Relaxed surfaces of ErZrIr6 (P4/mmm)

Miller indices refer to the conventional cell with roughly a = 4.0 Å, c = 8.0 Å. A slab's termination, or an adsorbate's site, needn't be the most stable one. Unless it was free, the lattice is the bulk crystal's, which may come from another functional.

A (112) slab (5 Er, 30 Ir and 5 Zr atoms), relaxed in r2SCAN:
40
Lattice="5.629 0 0 0 9.7492 0 0 0 24.5273" pbc="T T F"
Er 0 6.485 7.436
Zr 2.814 1.633 7.72
Ir 0 1.594 7.762
Ir 1.437 4.024 7.755
Ir 4.192 4.024 7.755
Ir 2.814 6.527 7.793
Ir 1.409 8.982 7.781
Ir 4.22 8.982 7.781
Ir 1.425 2.39 9.94
Ir 4.204 2.39 9.94
Ir 0 4.925 9.918
Zr 0 0.005 10.002
Ir 2.814 0.012 9.974
Er 2.814 4.873 10.025
Ir 1.368 7.326 9.963
Ir 4.261 7.326 9.963
Ir 1.402 0.769 12.242
Ir 4.227 0.769 12.242
Er 0 3.249 12.264
Ir 2.814 3.249 12.264
Ir 1.402 5.729 12.285
Ir 4.227 5.729 12.285
Ir 0 8.124 12.264
Zr 2.814 8.124 12.264
Er 2.814 1.626 14.502
Zr 0 6.494 14.526
Ir 0 1.573 14.609
Ir 1.425 4.108 14.587
Ir 4.204 4.108 14.587
Ir 2.814 6.486 14.553
Ir 1.368 8.922 14.564
Ir 4.261 8.922 14.564
Ir 1.409 7.266 16.747
Ir 4.22 7.266 16.747
Ir 2.814 9.72 16.734
Ir 1.437 2.475 16.773
Ir 4.192 2.475 16.773
Ir 0 4.905 16.766
Zr 2.814 4.866 16.807
Er 0 0.013 17.091

A (001) slab (2 Er, 12 Ir and 2 Zr atoms), relaxed in r2SCAN with the first 8 atoms held:
16
Lattice="3.9803 0 0 0 3.9803 0 0 0 29.162" pbc="T T F"
Zr 0 0 11.62
Ir 1.99 1.99 11.62
Ir 1.99 0 13.562
Ir 0 1.99 13.562
Er 0 0 15.6
Ir 1.99 1.99 15.6
Ir 1.99 0 17.638
Ir 0 1.99 17.638
Er 0 0 7.432
Ir 1.99 1.99 7.885
Ir 1.99 0 9.655
Ir 0 1.99 9.655
Zr 0 0 19.574
Ir 1.99 1.99 19.583
Ir 1.99 0 21.45
Ir 0 1.99 21.45

A (113) slab (12 Er, 72 Ir and 12 Zr atoms), relaxed in r2SCAN:
96
Lattice="5.629 0 0 0 23.2081 0 0 0 26.8639" pbc="T T F"
Er 0 23.029 7.597
Ir 2.814 0.54 7.957
Ir 1.262 2.516 8.234
Ir 4.367 2.516 8.234
Ir 1.408 13.981 8.331
Ir 4.221 13.981 8.331
Zr 2.814 4.809 8.664
Ir 0 4.855 8.749
Zr 0 16.329 8.67
Ir 2.814 16.264 8.706
Ir 1.388 18.646 9.131
Ir 4.241 18.646 9.131
Ir 1.444 7.166 9.166
Ir 4.185 7.166 9.166
Er 0 9.627 9.327
Er 2.814 21.13 9.335
Ir 0 20.992 9.513
Ir 2.814 9.573 9.69
Ir 1.341 0.314 10.085
Ir 4.288 0.314 10.085
Ir 1.442 11.965 10.094
Ir 4.187 11.965 10.094
Ir 2.814 2.753 10.533
Zr 0 2.722 10.649
Ir 0 14.319 10.56
Zr 2.814 14.337 10.634
Ir 1.427 5.087 10.999
Ir 4.202 5.087 10.999
Ir 1.386 16.668 10.994
Ir 4.243 16.668 10.994
Ir 2.814 19.152 11.449
Ir 0 7.576 11.464
Er 0 19.114 11.539
Er 2.814 7.501 11.558
Ir 1.436 21.552 11.946
Ir 4.193 21.552 11.946
Ir 1.364 9.936 11.966
Ir 4.265 9.936 11.966
Ir 0 0.677 12.529
Zr 2.814 0.705 12.505
Zr 0 12.295 12.482
Ir 2.814 12.266 12.507
Ir 1.411 3.044 12.938
Ir 4.218 3.044 12.938
Ir 1.416 14.634 12.944
Ir 4.213 14.634 12.944
Er 0 5.461 13.435
Ir 0 17.058 13.413
Er 2.814 17.063 13.429
Ir 2.814 5.467 13.45
Ir 1.398 7.891 13.919
Ir 4.231 7.891 13.919
Ir 1.404 19.481 13.926
Ir 4.225 19.481 13.926
Ir 2.814 21.848 14.334
Zr 2.814 10.23 14.382
Ir 0 10.259 14.357
Zr 0 21.82 14.359
Ir 1.378 0.973 14.918
Ir 4.25 0.973 14.918
Ir 1.45 12.589 14.898
Ir 4.179 12.589 14.898
Er 2.814 3.411 15.325
Er 0 15.024 15.306
Ir 0 3.373 15.414
Ir 2.814 14.949 15.4
Ir 1.428 5.857 15.869
Ir 4.201 5.857 15.869
Ir 1.388 17.438 15.865
Ir 4.241 17.438 15.865
Zr 0 8.188 16.23
Zr 2.814 19.803 16.215
Ir 2.814 8.206 16.304
Ir 0 19.771 16.331
Ir 1.373 10.56 16.77
Ir 4.256 10.56 16.77
Ir 1.473 22.21 16.779
Ir 4.156 22.21 16.779
Ir 0 12.952 17.174
Ir 2.814 1.533 17.351
Er 0 1.395 17.529
Er 2.814 12.897 17.537
Ir 1.426 3.879 17.733
Ir 4.203 3.879 17.733
Ir 1.37 15.359 17.698
Ir 4.259 15.359 17.698
Ir 2.814 17.67 18.115
Zr 2.814 6.196 18.194
Ir 0 6.26 18.158
Zr 0 17.716 18.2
Ir 1.406 8.544 18.533
Ir 4.223 8.544 18.533
Ir 1.552 20.009 18.63
Ir 4.077 20.009 18.63
Ir 0 21.984 18.907
Er 2.814 22.704 19.267

A (111) slab (8 Er, 48 Ir and 8 Zr atoms), relaxed in r2SCAN:
64
Lattice="5.629 0 0 0 16.8859 0 0 0 25.894" pbc="T T F"
Ir 0 2.68 7.848
Zr 2.814 2.723 7.825
Ir 1.398 0.506 8.466
Ir 4.231 0.506 8.466
Ir 1.355 8.872 8.504
Ir 4.274 8.872 8.504
Er 2.814 6.465 8.745
Er 0 14.92 8.726
Ir 0 6.537 9.06
Ir 2.814 15.11 9.127
Ir 1.384 4.208 9.58
Ir 4.245 4.208 9.58
Ir 1.475 12.725 9.703
Ir 4.154 12.725 9.703
Ir 0 10.5 10.152
Zr 2.814 10.326 10.256
Zr 0 1.896 10.395
Ir 2.814 1.893 10.358
Ir 1.435 7.959 10.932
Ir 4.194 7.959 10.932
Ir 1.377 16.438 11.023
Ir 4.252 16.438 11.023
Ir 2.814 5.645 11.523
Ir 0 14.131 11.527
Er 0 5.583 11.682
Er 2.814 14.078 11.75
Ir 1.419 11.659 12.235
Ir 4.21 11.659 12.235
Ir 1.422 3.229 12.316
Ir 4.207 3.229 12.316
Zr 0 9.385 12.859
Ir 2.814 9.377 12.882
Ir 0 0.941 13.012
Zr 2.814 0.933 13.035
Ir 1.393 7.09 13.578
Ir 4.236 7.09 13.578
Ir 1.395 15.545 13.659
Ir 4.234 15.545 13.659
Er 0 13.126 14.144
Er 2.814 4.736 14.212
Ir 0 4.673 14.371
Ir 2.814 13.073 14.367
Ir 1.438 10.766 14.871
Ir 4.191 10.766 14.871
Ir 1.379 2.36 14.962
Ir 4.25 2.36 14.962
Ir 0 8.425 15.536
Zr 2.814 8.423 15.499
Zr 0 16.878 15.638
Ir 2.814 16.704 15.742
Ir 1.34 14.479 16.191
Ir 4.289 14.479 16.191
Ir 1.431 6.111 16.314
Ir 4.198 6.111 16.314
Ir 2.814 3.781 16.834
Ir 0 12.095 16.767
Er 0 3.853 17.149
Er 2.814 12.285 17.168
Ir 1.46 1.446 17.39
Ir 4.169 1.446 17.39
Ir 1.416 9.812 17.428
Ir 4.213 9.812 17.428
Ir 2.814 7.638 18.046
Zr 0 7.595 18.069
